Relaxed structures: amorphous As26Ge22Se52

A learned potential made each cell by melting and quenching, and DFT then relaxed it at 0 K.

A cell of the glass, with its volume free (As26Ge22Se52), relaxed in r2SCAN+rVV10:
100
Lattice="14.2057 0 0 0 14.2057 0 0 0 14.2057" pbc="T T T"
Se 3.139 6.942 0.186
As 2.164 10.617 0.367
As 9.08 11.792 0.451
As 4.244 12.008 0.532
Se 0.181 5.199 0.66
Ge 12.795 6.92 0.901
As 10.319 6.808 1.175
As 7.49 13.485 1.448
As 6.869 7.119 1.532
Se 4.619 4.207 1.643
As 9.48 0.688 1.789
As 12.774 9.875 1.823
Ge 0.446 1.462 1.943
As 10.362 9.176 1.905
As 3.543 14.018 1.887
Se 12.409 2.313 2.077
As 4.492 6.565 2.124
Se 4.721 10.197 2.108
As 1.145 13.288 2.067
As 7.502 4.964 2.706
Se 13.888 7.976 2.748
Se 6.11 1.347 3.19
Se 9.877 5.565 3.204
As 8.284 1.98 3.636
As 10.136 13.241 3.566
As 13.256 3.808 3.75
Se 1.247 2.751 3.8
Se 12.543 13.52 4.067
Ge 4.868 11.295 4.179
Ge 10.035 8.996 4.303
As 3.894 13.583 4.313
Se 7.59 8.902 4.409
Se 1.534 12.966 4.411
As 7.342 11.286 4.555
Se 4.627 4.016 4.814
As 6.398 5.714 4.916
Se 9.031 0.242 5.3
Se 14.202 10.307 5.339
Se 11.351 7.409 5.485
Se 4.179 9.39 5.584
Se 11.984 3.019 5.662
As 10.668 10.901 5.737
Se 1.558 6.86 5.899
Ge 12.527 0.742 5.963
Se 8.211 4.797 6.202
Ge 1.827 9.18 6.351
As 12.354 9.266 6.692
Se 7.121 11.778 6.97
Ge 3.948 3.941 7.06
Se 0.416 0.503 7.221
Se 1.49 3.878 7.293
Se 8.099 8.1 7.53
Ge 9.022 10.264 7.471
Se 3.456 12.45 7.523
As 4.535 1.634 7.631
Se 11.105 14.057 7.673
Ge 4.965 10.413 7.906
Se 6.768 2.152 8.192
As 1.389 6.176 8.195
Ge 7.051 4.581 8.277
Se 4.941 5.673 8.349
Se 13.249 6.478 8.361
Se 2.208 9.124 8.732
Ge 13.152 13.65 8.81
Se 13.804 11.386 8.965
Ge 1.973 11.519 9.087
Se 11.984 3.333 9.187
Ge 0.809 2.435 9.402
Se 10.37 10.695 9.374
Se 3.292 1.366 9.718
Ge 8.149 7.725 9.869
Se 8.403 5.332 10.108
Se 9.29 1.292 10.348
Ge 12.737 5.298 10.394
Se 6.878 12.355 10.517
Se 6.08 8.579 10.785
Ge 11.498 1.858 10.985
Se 13.224 0.195 11.064
As 9.69 9.246 11.125
Ge 5.304 2.016 11.176
Se 2.736 12.141 11.22
Se 0.681 4.539 11.285
Ge 7.515 10.322 11.582
Se 11.466 6.448 11.834
Se 1.904 8.594 11.816
Ge 8.306 13.847 11.813
Se 4.235 4.079 11.967
As 1.033 10.816 12.327
Se 10.124 12.592 12.662
Se 4.619 0.457 13.039
Se 11.61 2.8 13.147
Ge 13.894 3.531 13.279
As 3.696 9.014 13.388
Se 6.929 6.329 13.512
Ge 6.877 0.555 13.654
Se 7.647 2.823 13.724
Ge 5.746 4.286 13.729
Se 12.817 8.935 13.778
Se 1.303 1.924 13.93
Se 7.305 10.272 13.934

A cell of the glass, with its volume free (As26Ge22Se52), relaxed in r2SCAN+rVV10:
100
Lattice="14.1946 0 0 0 14.1946 0 0 0 14.1946" pbc="T T T"
Se 13.139 12.606 0.153
As 2.612 4.433 0.402
As 4.884 1.912 0.525
As 2.726 0.667 0.563
Se 13.711 6.752 0.589
Se 8.111 8.618 0.647
Se 8.339 4.381 0.895
As 1.263 2.511 1.278
Se 3.799 11.049 1.452
Se 7.533 13.674 1.46
As 12.246 5.255 1.71
As 11.648 13.206 1.954
As 4.325 3.78 2.084
Ge 1.21 5.79 2.178
Se 10.702 6.993 2.277
Se 0.15 9.939 2.283
Se 10.492 11.102 2.287
Ge 8.994 5.448 2.951
Ge 2.009 11.263 2.985
Se 2.845 7.413 3.082
Ge 8.498 12.181 3.052
As 7.639 1.202 3.162
Se 2.444 2.791 3.383
Se 1.355 13.473 3.446
Se 6.784 10.539 3.476
Se 6.792 6.137 3.562
Se 13.505 5.262 3.856
Ge 13.24 12.972 3.881
Se 5.401 1.283 4.039
Ge 14.095 2.797 4.326
As 13.654 8.821 4.292
Se 10.127 3.961 4.403
As 8.989 13.924 4.715
As 4.982 13.223 4.784
Ge 1.804 8.154 5.043
Se 3.135 10.31 4.985
Se 9.483 8.455 5.059
Se 12.436 0.534 5.252
Ge 13.209 11.019 5.38
Ge 7.565 9.736 5.567
As 8.3 3.223 5.85
Ge 6.351 6.227 5.902
Se 4.171 5.222 5.986
Ge 7.087 13.343 6.128
Se 0.093 3.337 6.616
Se 11.164 11.433 6.599
Se 3.491 13.869 6.571
Se 6.023 8.417 6.774
Ge 10.734 9.141 6.946
Ge 2.529 11.713 6.939
Se 10.025 2.022 7.037
As 3.139 7.159 7.032
Ge 0.001 0.908 7.111
Se 12.662 7.776 7.081
Se 8.052 5.225 7.242
Se 7.67 11.346 7.319
Se 0.208 11.63 7.331
Se 6.552 0.832 7.76
Se 1.328 6.263 8.251
Ge 8.679 1.134 8.818
Se 3.594 10.583 8.776
Se 11.129 4.691 8.928
Se 9.725 8.507 9.005
Se 12.532 1.231 9.06
Se 3.239 2.84 9.146
As 5.541 3.655 9.082
Ge 11.58 6.989 9.07
Se 1.761 13.746 9.496
Se 9.197 13.172 9.716
Ge 2.738 5.073 9.777
Se 4.963 5.902 9.848
As 0.085 3.432 10.481
Ge 2.266 11.661 10.461
Ge 13.847 0.016 10.607
As 8.829 2.785 10.683
As 12.717 12 10.651
Se 12.88 6.913 11.024
As 12.136 4.597 11.139
Se 0.32 10.439 11.124
Se 5.917 9 11.172
As 7.894 10.315 11.231
Se 5.822 0.613 11.353
As 6.411 2.962 11.384
Ge 7.983 13.843 11.688
Se 1.435 5.08 11.752
Se 9.185 6.611 12.062
As 2.557 1.207 12.341
As 0.103 1.76 12.337
Se 3.613 11.999 12.387
Se 9.403 1.362 12.522
Ge 9.258 8.906 12.738
As 3.898 3.214 12.796
As 11.403 12.062 12.776
Se 11.522 9.629 12.932
Se 7.554 11.906 13.014
Se 2.792 8.407 13.051
As 5.164 8.665 13.48
Se 5.418 6.269 13.702
As 2.227 10.65 13.809
Ge 7.772 6.41 13.969

A cell of the glass, with its volume free (As26Ge22Se52), relaxed in r2SCAN+rVV10:
100
Lattice="14.2425 0 0 0 14.2425 0 0 0 14.2425" pbc="T T T"
Se 1.04 4.777 0.078
Se 2.201 10.18 0.253
Se 13.069 2.348 0.403
As 5.105 4.727 0.534
As 10.903 7.393 0.62
Ge 7.455 0.253 0.981
Se 10.081 0.41 1.006
As 3.884 6.889 0.964
Se 2.375 13.985 1.059
Se 10.345 4.087 1.513
Se 5.588 11.839 1.464
Se 12.899 8.304 1.634
Se 9.603 10.698 1.727
Ge 3.224 11.852 1.69
Se 3.592 3.474 1.977
Se 6.651 5.141 2.371
Ge 10.641 12.753 2.377
Se 13.033 12.616 2.654
Ge 9.643 2.097 2.983
Se 6.513 1.118 3.296
Ge 5.543 3.235 3.33
As 4.66 9.419 3.582
As 12.82 5.626 3.835
As 11.978 7.983 3.802
Se 2.871 11.06 3.921
Se 11.96 2.064 4.154
Se 9.59 13.162 4.462
Se 0.796 5.783 4.673
Se 3.657 7.584 4.704
As 13.875 9.329 4.659
Se 8.366 9.418 4.979
As 13.435 12.843 4.981
Se 3.285 0.472 5.302
Se 6.217 12.582 5.273
Ge 11.453 0.091 5.39
Ge 6.193 10.269 5.406
Se 4.934 3.774 5.591
As 11.556 5.042 5.881
Se 12.592 10.802 6.045
Ge 0.249 7.507 6.211
As 8.308 2.089 6.347
Ge 3.934 12.564 6.261
Se 6.998 6.142 6.357
Ge 4.966 7.35 6.677
As 8.735 7.772 6.67
As 13.005 3.221 6.766
As 1.554 0.979 6.884
As 5.876 2.009 6.975
Se 12.291 6.955 7.251
Se 5.386 9.524 7.544
Se 8.639 0.135 7.736
As 11.003 0.214 7.843
As 9.255 3.821 7.822
Se 1.159 13.049 7.873
Se 3.327 6.163 7.96
As 1.879 8.093 8.003
Se 0.303 4.331 8.332
As 11.302 2.621 8.496
Se 9.392 10.765 8.501
As 8.143 8.722 8.906
Se 2.604 1.783 8.971
Se 5.839 3.388 8.978
Se 4.937 13.001 9.093
As 13.141 5.895 9.364
Ge 2.758 13.723 9.537
Se 9.83 7.057 9.782
Se 13.301 11.639 9.801
As 8.07 3.219 9.92
Se 6.22 6.559 9.859
Se 0.499 7.606 9.904
Ge 6.118 0.488 10.71
Ge 8.227 5.597 10.792
Se 3.614 9.279 10.836
As 12.14 9.871 10.848
Ge 9.999 11.022 10.782
Se 13.371 1.173 10.889
Se 10.16 13.365 11.212
Ge 12.524 13.275 11.357
Ge 4.788 7.319 11.52
Se 1.897 12.767 11.548
Se 3.409 5.478 11.836
Se 4.236 1.47 12.107
Se 10.435 3.02 12.053
As 0.334 4.093 12.092
Se 7.075 12.919 12.21
Se 8.705 9.8 12.366
As 0.406 1.744 12.896
Se 12.018 6.483 12.966
Ge 4.061 10.1 13.018
Ge 12.31 4.063 13.116
Ge 3.392 13.791 13.115
Se 8.1 5.866 13.168
As 12.807 10.22 13.208
As 2.113 6.735 13.433
Ge 5.239 12.215 13.374
Se 13.117 12.56 13.539
Se 7.148 2.311 13.826
Se 5.456 8.142 13.798
Ge 9.003 3.723 13.85
Ge 10.496 9.7 13.96

A cell of the glass, with its volume free (As26Ge22Se52), relaxed in r2SCAN+rVV10:
100
Lattice="14.3068 0 0 0 14.3068 0 0 0 14.3068" pbc="T T T"
Se 9.241 10.558 0.159
Ge 9.499 12.853 0.608
Se 4.365 13.159 0.66
As 11.561 10.671 0.806
Se 11.734 3.464 0.865
Ge 5.43 7.967 0.965
As 0.088 0.832 1.092
As 14.124 3.343 1.09
Se 7.734 7.777 1.094
Ge 5 1.081 1.164
Se 1.098 11.365 1.222
Se 4.346 5.876 1.397
Se 7.721 4.561 1.697
As 8.583 2.316 1.82
Se 3.275 2.329 2.242
Ge 2.678 12.854 2.298
Se 12.602 0.218 2.526
Se 1.038 7.046 2.529
Se 6.861 0.884 2.657
Se 4.357 9.263 2.678
As 1.653 0.743 2.991
Se 9.438 12.916 3.018
Ge 3.355 7.15 3.083
Ge 7.89 9.202 3.195
As 11.21 11.264 3.219
Se 14.14 3.821 3.441
Se 10.385 9.035 3.575
Ge 8.141 5.239 3.97
Ge 12.934 1.916 4.153
As 10.565 5.11 4.413
Se 0.043 10.234 4.354
Se 5.983 12.214 4.42
Se 10.541 2.582 4.51
Ge 0.474 7.911 4.629
Se 7.259 7.263 4.684
Ge 3.604 12.168 4.654
Se 3.894 6.445 5.28
Ge 4.917 1.239 5.457
Se 7.111 3.673 5.493
Se 12.982 6.89 5.811
As 3.02 10.102 6.023
Se 3.077 13.938 6.123
Se 13.625 1.244 6.281
Se 12.35 12.374 6.289
As 0.37 5.26 6.435
As 1.967 7.224 6.433
As 13.299 10.166 6.53
Se 3.161 2.858 6.664
Se 10.147 5.534 6.699
Se 8.642 10.889 6.726
Ge 6.379 11.607 6.688
As 10.238 1.885 6.801
Se 6.704 0.851 7.165
Se 5.012 9.699 7.22
As 8.638 3.763 7.348
As 12.392 3.01 7.442
Ge 1.177 10.713 7.781
As 3.784 4.737 8.116
As 1.603 1.93 8.434
As 5.781 13.329 8.364
Se 0.65 13.014 8.509
Ge 12.408 12.655 8.646
Se 11.488 8.839 8.737
Se 0.027 5.434 8.816
Ge 8.876 11.081 9.09
Se 5.577 3.72 9.442
As 12.957 2.052 9.629
As 1.834 4.094 9.648
Se 11.443 0.209 9.724
Se 0.891 9.37 9.782
Se 9.893 5.64 9.942
Se 7.572 12.898 9.927
Se 4.242 7.273 9.984
As 11.241 10.9 9.964
Se 3.227 1.109 10.065
Se 7.953 9.152 10.215
Ge 10.013 7.96 10.397
Ge 2.119 13.391 10.502
Se 3.713 11.714 10.902
Ge 5.285 5.405 11.077
As 2.349 6.776 11.408
Ge 1.975 10.321 11.736
Se 12.865 4.102 11.888
Se 13.291 7.614 12
Se 9.293 2.75 12.059
Ge 9.234 5.194 12.171
Se 0.706 13.778 12.365
Se 3.505 4.985 12.579
Se 7.021 5.964 12.615
As 11.114 8.455 12.565
Ge 11.833 2.177 12.974
Se 4.953 8.896 13.138
As 2.614 8.483 13.24
As 0.328 11.587 13.181
Se 7.995 13.832 13.378
Se 5.578 2.298 13.496
As 12.845 5.788 13.648
Ge 7.89 1.843 13.835
As 10.476 6.457 13.926
Se 11.756 12.885 14.109

A cell of the glass, with its volume free (As26Ge22Se52), relaxed in r2SCAN+rVV10:
100
Lattice="14.1449 0 0 0 14.1449 0 0 0 14.1449" pbc="T T T"
Se 13.026 6.146 0.124
As 5.364 0.628 0.194
Se 6.536 4.815 0.273
As 12.339 2.921 0.392
Se 1.8 8.701 0.351
Se 5.741 8.874 0.435
Ge 7.243 7.009 0.757
As 9.348 0.946 1.071
Se 0.783 12.301 1.187
Ge 12.98 10.92 1.35
Se 1.389 3.696 1.474
As 9.644 9.267 1.461
As 14.094 0.365 1.592
Se 3.61 0.605 1.892
As 3.65 3.001 1.928
Se 9.974 4.505 1.894
Ge 7.227 9.97 1.936
Se 6.992 12.303 1.947
Se 11.107 12.183 2.111
Ge 7.701 4.02 2.247
Se 4.176 6.585 2.292
Se 7.499 1.708 2.481
Ge 1.186 8.52 2.651
Ge 7.751 7.054 3.215
Se 13.202 9.413 3.163
Se 9.947 7.882 3.419
As 12.587 13.599 3.384
Se 0.718 6.424 3.648
Se 2.853 10.004 3.596
As 11.016 1.251 4.046
Ge 4.333 8.228 3.989
Ge 2.926 5.593 4.072
Se 6.653 9.038 4.206
Se 3.285 3.279 4.311
Se 7.148 5.082 4.321
As 12.897 2.751 4.826
Se 11.575 4.775 4.939
Ge 0.267 12.398 4.889
Se 1.216 0.567 4.979
Se 6.877 12.403 5.386
As 9.215 11.995 5.718
Se 8.07 1.627 5.867
Se 3.787 6.897 5.878
As 10.025 0.258 6.214
As 13.036 5.908 6.502
Se 11.197 9.216 6.559
Se 12.75 12.577 6.71
Se 0.751 9.023 6.964
As 12.646 2.143 7.228
Se 4.499 9.957 7.192
As 0.87 1.271 7.286
Se 7.293 7.395 7.286
Se 1.647 3.582 7.359
As 10.929 6.967 7.37
Ge 13.014 10.361 7.549
Se 4.777 0.301 7.64
Se 5.559 3.797 7.614
Se 9.355 4.284 7.72
Ge 6.696 1.661 7.831
Ge 6.077 12.255 7.774
As 13.587 4.185 8.244
As 8.888 12.097 8.18
Se 2.009 12.333 8.221
Ge 7.259 5.253 8.351
Ge 2.392 9.998 8.395
Ge 5.602 8.323 8.725
As 10.058 1.647 9.13
As 8.817 9.838 9.402
Ge 10.881 12.171 9.63
As 4.074 6.778 9.704
Se 11.255 7.004 9.788
Se 7.757 1.343 9.934
Ge 9.854 5.084 9.913
Se 12.699 10.613 9.857
Se 11.597 0.14 10.325
Se 6.619 9.769 10.332
Ge 2.494 12.96 10.461
Se 1.072 0.724 10.638
Se 7.623 5.51 10.689
Se 10.926 3.175 10.827
Ge 2.171 9.37 10.824
Se 0.369 7.754 11.013
As 4.862 13.487 11.012
Se 4.41 3.338 11.088
Se 9.472 11.184 11.315
Se 4.067 8.221 11.614
Se 1.627 11.362 12.013
Ge 4.133 1.303 12.294
Se 3.339 4.731 12.641
As 13.284 4.35 12.661
As 1.773 1.024 12.913
Se 8.427 0.081 13.144
Ge 1.41 3.446 13.25
Ge 13.983 8.109 13.293
Se 12.363 9.891 13.439
As 4.907 12.545 13.358
As 7.375 12.08 13.66
Se 12.605 0.642 13.834
Se 9.215 7.74 13.826
As 9.911 3.15 14.045

A cell of the glass, with its volume free (As26Ge22Se52), relaxed in r2SCAN+rVV10:
100
Lattice="14.224 0 0 0 14.224 0 0 0 14.224" pbc="T T T"
As 4.71 10.061 0.129
Se 11.505 0.668 0.242
As 13.865 0.111 0.333
Ge 6.712 3.171 0.266
As 13.616 11.85 0.627
Se 8.966 2.684 0.734
As 10.321 9.888 0.727
Se 2.358 2.758 0.869
Se 7.983 9.291 0.97
Ge 3.498 4.833 1.301
Ge 9.566 12.141 1.489
As 6.728 13.98 1.53
Se 13.217 7.723 1.629
As 3.573 11.724 1.646
As 1.401 7.944 1.818
Se 4.499 8.412 1.82
Se 13.332 4.034 1.905
Se 5.729 4.366 2.092
As 10.69 14.129 2.367
As 8.574 1.25 2.602
Ge 0.878 2.644 2.724
As 14.008 0.454 2.808
Se 10.079 5.407 2.894
Se 2.292 6.035 2.987
As 3.29 9.908 3.323
Se 8.401 11.781 3.593
As 1.553 13.157 3.659
Se 3.652 0.123 3.788
Ge 12.12 4.6 3.849
Se 10.299 8.544 3.814
Ge 12.642 8.165 3.9
Se 6.676 7.022 4.173
Se 12.353 11.76 4.436
Se 5.255 10.653 4.499
Ge 8.488 5.526 4.667
Ge 10.216 10.728 4.705
Se 1.794 3.393 4.825
Se 11.921 2.647 5.165
Se 7.531 3.423 5.181
Se 13.146 6.229 5.226
As 13.749 9.975 5.214
Ge 2.539 1.25 5.546
Se 0.795 13.905 5.852
Se 2.831 8.174 6.188
Se 9.701 0.34 6.324
Ge 6.697 7.038 6.562
Ge 4.416 9.893 6.559
Se 6.448 13.023 6.597
Se 9.061 6.558 6.729
Ge 9.029 2.594 6.86
Se 9.468 10.883 6.941
As 11.213 3.78 7.195
Se 12.696 8.977 7.18
Se 3.849 1.525 7.484
Se 5.291 5.335 7.49
Se 3.03 11.583 7.532
Se 6.307 9.069 7.76
Se 12.636 12.62 7.809
Ge 4.482 13.465 7.817
Ge 3.384 6.663 7.992
Ge 8.076 14.124 7.967
As 1.202 5.516 8.245
As 11.416 10.635 8.341
Se 12.211 2.108 8.596
Se 7.564 2.082 8.697
Se 1.406 14.051 9.604
As 0.948 7.536 9.708
Se 2.198 3.943 9.757
Se 8.626 5.855 9.814
As 6.561 11.556 9.76
Se 12.329 5.706 9.879
Se 8.607 12.786 9.887
Ge 13.679 12.811 9.92
Se 3.352 7.81 10.088
As 8.94 8.198 10.148
Se 5.007 13.513 10.191
Ge 12.103 3.483 10.553
Ge 2.701 12.203 10.771
Se 14.056 10.648 10.936
As 6.843 8.253 11.416
Se 12.143 13.671 11.526
Se 10.052 2.882 11.629
As 14.08 6.398 11.649
As 10.811 8.196 11.77
As 1.252 4.345 11.914
Ge 9.006 4.962 11.975
Se 6.797 10.639 11.959
Se 13.694 2.771 12.138
Se 6.714 4.409 12.445
As 10.278 10.523 12.556
Ge 12.55 11.558 12.596
Se 2.631 9.609 12.924
Se 2.71 13.339 13.016
As 9.848 6.717 13.509
Se 3.791 6.12 13.551
Ge 1.685 7.349 13.589
As 7.508 7.429 13.754
Se 8.036 12.923 14.08
Se 5.559 1.119 14.18
Ge 1.77 11.549 14.22
